Relaxed structures: F-43m AlP(110) on F-43m BeS(110)

3 cells of AlP(110) on 4 of BeS(110), with [1-1-2] along [1-10]; the film is strained by +2.8% and +2.8% in the plane and −1.4% along its normal. The learned potential PET-MAD placed the film on the substrate, for up to three pairs of terminations. DFT then relaxed up to 6 Å on each side of the interface, with the rest of the substrate held and the rest of the film rigid, and the same atoms of each slab alone.

The interface (30 Al, 44 Be, 30 P and 44 S atoms), relaxed in r2SCAN+rVV10:
148
Lattice="6.8798 0 0 0 9.7294 0 0 0 50.4" pbc="T T F"
S 1.717 3.59 6.986
S 5.157 3.59 6.986
S 1.717 8.455 6.986
S 5.157 8.455 6.986
Be 3.438 4.526 7.478
Be 6.877 4.526 7.478
Be 3.438 9.39 7.478
Be 6.877 9.39 7.478
Be 1.722 2.434 8.736
Be 5.162 2.434 8.736
Be 1.722 7.299 8.736
Be 5.162 7.299 8.736
S 0.002 1.22 8.794
S 3.441 1.22 8.794
S 0.002 6.085 8.794
S 3.441 6.085 8.794
S 1.72 3.641 10.492
S 5.16 3.641 10.492
Be 0.001 4.861 10.523
Be 3.441 4.861 10.523
S 1.72 8.506 10.492
S 5.16 8.506 10.492
Be 0.001 9.726 10.523
Be 3.441 9.726 10.523
S 0 1.216 12.216
S 3.44 1.216 12.216
Be 1.72 2.432 12.216
Be 5.16 2.432 12.216
S 0 6.081 12.216
S 3.44 6.081 12.216
Be 1.72 7.297 12.216
Be 5.16 7.297 12.216
Be 0 0 13.936
Be 3.44 0 13.936
S 1.72 3.649 13.936
S 5.16 3.649 13.936
Be 0 4.865 13.936
Be 3.44 4.865 13.936
S 1.72 8.513 13.936
S 5.16 8.513 13.936
S 0 1.216 15.656
S 3.44 1.216 15.656
Be 1.72 2.432 15.656
Be 5.16 2.432 15.656
S 0 6.081 15.656
S 3.44 6.081 15.656
Be 1.72 7.297 15.656
Be 5.16 7.297 15.656
Be 0 0 17.375
Be 3.44 0 17.375
S 1.72 3.649 17.375
S 5.16 3.649 17.375
Be 0 4.865 17.375
Be 3.44 4.865 17.375
S 1.72 8.513 17.375
S 5.16 8.513 17.375
S 0 1.216 19.095
S 3.44 1.216 19.095
Be 1.72 2.432 19.095
Be 5.16 2.432 19.095
S 0 6.081 19.095
S 3.44 6.081 19.095
Be 1.72 7.297 19.095
Be 5.16 7.297 19.095
Be 3.432 0.004 20.803
S 1.71 3.658 20.834
S 5.159 3.653 20.762
Be 3.437 4.881 20.848
Be 6.872 4.87 20.763
S 1.743 8.487 20.843
S 5.153 8.52 20.826
Be 0.025 9.7 20.821
Be 5.216 2.318 22.379
S 0.04 1.146 22.547
S 3.432 1.236 22.482
S 6.863 6.178 22.457
Be 1.716 2.441 22.585
S 3.463 6.068 22.631
Be 1.76 7.259 22.587
Be 5.101 7.358 22.585
Be 0.065 4.576 23.596
S 5.284 3.526 23.993
Be 3.357 0.168 24.254
S 1.716 3.728 24.328
Be 3.61 4.725 24.337
S 1.633 8.54 24.313
S 5.065 8.568 24.336
Be 6.762 0.133 24.435
P 0.074 1.365 26.227
Al 6.555 3.689 26.172
Al 2.475 0.983 26.252
P 4.485 5.108 26.294
Al 4.459 7.43 26.321
P 2.223 8.239 26.403
P 0.982 4.77 27.971
Al 5.724 0.821 28.14
Al 3.31 4.154 28.124
Al 0.915 7.164 28.075
P 3.506 1.764 28.208
P 5.645 8.173 28.182
P 2.189 8.109 29.919
Al 2.229 0.829 29.979
P 6.855 1.655 30.035
Al 6.78 4.052 29.985
P 4.511 4.905 30.024
Al 4.454 7.291 30.031
Al 5.639 0.815 31.901
P 3.369 1.642 31.901
Al 3.346 4.058 31.901
P 1.076 4.885 31.901
Al 1.053 7.302 31.901
P 5.663 8.129 31.901
Al 2.199 0.815 33.806
P 6.809 1.642 33.807
Al 6.786 4.058 33.806
P 4.516 4.885 33.807
Al 4.492 7.302 33.806
P 2.223 8.129 33.807
Al 5.639 0.815 35.712
P 3.369 1.642 35.712
Al 3.346 4.058 35.712
P 1.076 4.885 35.712
Al 1.053 7.302 35.712
P 5.663 8.129 35.712
Al 2.199 0.815 37.617
P 6.809 1.642 37.618
Al 6.786 4.058 37.617
P 4.516 4.885 37.618
Al 4.492 7.302 37.617
P 2.223 8.129 37.618
Al 5.628 0.805 39.502
P 3.348 1.625 39.533
Al 3.335 4.048 39.502
P 1.055 4.868 39.533
Al 1.042 7.292 39.502
P 5.641 8.112 39.533
P 6.809 1.641 41.426
P 4.516 4.884 41.426
P 2.223 8.128 41.426
Al 2.195 0.811 41.494
Al 6.781 4.054 41.494
Al 4.488 7.297 41.494
Al 5.308 0.577 42.876
Al 3.015 3.82 42.876
Al 0.721 7.063 42.876
P 3.274 1.571 43.456
P 0.98 4.814 43.456
P 5.567 8.057 43.456

The strained slab of F-43m AlP(110) alone (30 Al and 30 P atoms), relaxed in r2SCAN+rVV10:
60
Lattice="6.8798 0 0 0 9.7294 0 0 0 30.72" pbc="T T F"
P 6.721 1.586 6.663
P 4.429 4.83 6.661
P 2.136 8.073 6.662
Al 1.875 0.593 7.238
Al 6.462 3.837 7.239
Al 4.169 7.081 7.238
Al 5.643 0.821 8.625
Al 3.353 4.064 8.625
Al 1.06 7.306 8.626
P 3.378 1.653 8.694
P 1.086 4.894 8.695
P 5.674 8.137 8.693
Al 2.196 0.82 10.619
P 6.795 1.638 10.588
Al 6.784 4.061 10.618
P 4.504 4.881 10.588
Al 4.491 7.305 10.617
P 2.21 8.125 10.589
Al 5.644 0.826 12.504
P 3.375 1.653 12.504
Al 3.351 4.069 12.504
P 1.081 4.896 12.504
Al 1.058 7.312 12.504
P 5.668 8.139 12.504
Al 2.204 0.826 14.409
P 6.814 1.653 14.41
Al 6.791 4.069 14.409
P 4.521 4.896 14.41
Al 4.497 7.312 14.409
P 2.228 8.139 14.41
Al 5.644 0.826 16.315
P 3.375 1.653 16.315
Al 3.351 4.069 16.315
P 1.081 4.896 16.315
Al 1.058 7.312 16.315
P 5.668 8.139 16.315
Al 2.204 0.826 18.22
P 6.814 1.653 18.221
Al 6.791 4.069 18.22
P 4.521 4.896 18.221
Al 4.497 7.312 18.22
P 2.228 8.139 18.221
Al 5.633 0.816 20.105
P 3.353 1.636 20.136
Al 3.34 4.059 20.105
P 1.06 4.879 20.136
Al 1.047 7.302 20.105
P 5.647 8.122 20.136
P 6.814 1.652 22.029
P 4.521 4.895 22.029
P 2.228 8.138 22.029
Al 2.2 0.821 22.097
Al 6.786 4.064 22.097
Al 4.493 7.308 22.097
Al 5.313 0.588 23.479
Al 3.02 3.831 23.479
Al 0.726 7.074 23.479
P 3.279 1.582 24.059
P 0.986 4.825 24.059
P 5.572 8.068 24.059
